Relaxed structures: Zn0.0625Cd0.9375Se/Cd0.375Mg0.625Se on Zn0.125Cd0.875Se(001)

Each layer is strained to the substrate's lattice, and an alloy is one quasirandom cell.

A superlattice of the two layers (Cd31Mg15Se48Zn2), relaxed in r2SCAN:
96
Lattice="8.5659 0 0 0 8.5659 0 0 0 36.1249" pbc="T T T"
Cd 0 4.313 0.704
Cd 4.283 4.317 0.732
Zn 0 8.541 0.724
Cd 4.283 8.537 0.73
Se 2.029 8.552 2.156
Se 6.538 8.552 2.156
Se 2.137 4.294 2.259
Se 6.43 4.294 2.26
Cd 2.124 2.11 3.749
Cd 6.442 2.11 3.749
Cd 2.122 6.454 3.779
Cd 6.445 6.454 3.78
Se 0 2.141 5.328
Se 4.283 2.134 5.297
Se 4.283 6.428 5.316
Se 0 6.422 5.352
Cd 0 0.006 6.882
Cd 4.283 0.004 6.869
Cd 0 4.274 6.893
Cd 4.283 4.276 6.881
Se 2.143 0 8.423
Se 6.423 0 8.423
Se 2.135 4.281 8.458
Se 6.431 4.281 8.458
Cd 2.11 2.122 9.999
Cd 6.456 2.122 9.999
Cd 2.11 6.443 10.001
Cd 6.456 6.443 10
Se 4.283 2.135 11.5
Se 4.283 6.428 11.507
Se 0 2.028 11.609
Se 0 6.539 11.615
Zn 0 0.005 13.042
Cd 0 4.281 13.036
Cd 4.283 4.278 13.036
Cd 4.283 0.002 13.058
Se 2.025 0.01 14.476
Se 6.541 0.01 14.477
Se 2.145 4.273 14.579
Se 6.421 4.273 14.579
Cd 2.125 2.111 16.102
Cd 6.441 2.111 16.103
Cd 2.128 6.455 16.069
Cd 6.438 6.455 16.069
Se 0 6.376 17.635
Se 4.283 6.45 17.619
Se 4.283 2.124 17.66
Se 0 2.176 17.681
Mg 4.283 4.301 19.05
Mg 0 4.294 19.127
Mg 4.283 8.555 19.087
Cd 0.001 8.542 19.153
Se 2.161 4.352 20.52
Se 6.405 4.352 20.52
Se 2.217 8.506 20.606
Se 6.35 8.506 20.606
Cd 2.167 2.171 22.037
Cd 6.401 2.171 22.036
Mg 2.163 6.404 22.078
Mg 6.403 6.403 22.077
Se 0 6.421 23.476
Se 4.283 6.362 23.539
Se 0.001 2.145 23.557
Se 4.284 2.195 23.624
Cd 0 4.307 25.088
Mg 4.283 4.303 25.071
Cd 0.001 8.541 25.077
Cd 4.284 8.539 25.067
Se 2.205 4.285 26.571
Se 6.362 4.285 26.572
Se 2.146 8.56 26.642
Se 6.421 8.56 26.643
Mg 2.165 2.163 28.029
Mg 6.402 2.163 28.028
Mg 2.166 6.399 28.026
Mg 6.4 6.399 28.026
Se 0 2.211 29.421
Se 0 6.34 29.396
Se 4.283 2.164 29.509
Se 4.283 6.404 29.489
Mg 0 4.287 30.933
Cd 0 8.549 30.867
Mg 4.283 8.559 30.897
Mg 4.283 4.293 30.976
Se 2.117 4.342 32.391
Se 6.449 4.343 32.39
Se 2.184 8.506 32.368
Se 6.382 8.506 32.368
Cd 2.112 2.127 33.859
Cd 6.457 2.128 33.859
Mg 2.116 6.441 33.887
Mg 6.45 6.441 33.887
Se 4.283 6.422 35.26
Se 4.284 2.148 35.362
Se 0 6.543 35.367
Se 0.001 2.03 35.46
